Relaxed surfaces of ScVSi (P4/nmm)

Miller indices refer to the conventional cell with roughly a = 3.7 Å, c = 7.1 Å. A slab's termination, or an adsorbate's site, needn't be the most stable one. Unless it was free, the lattice is the bulk crystal's, which may come from another functional.

A (001) slab (4 Sc, 4 Si and 4 V atoms, net moment 0.6 μB), relaxed in PBEsol:
12
Lattice="3.6903 0 0 0 3.6903 0 0 0 26.9965" pbc="T T F"
Sc 0.923 0.923 7.551
Si 2.768 2.768 8.215
V 2.768 0.923 9.932
V 0.923 2.768 9.932
Si 0.923 0.923 11.68
Sc 2.768 2.768 12.462
Sc 0.923 0.923 14.535
Si 2.768 2.768 15.316
V 2.768 0.923 17.064
V 0.923 2.768 17.064
Si 0.923 0.923 18.782
Sc 2.768 2.768 19.446
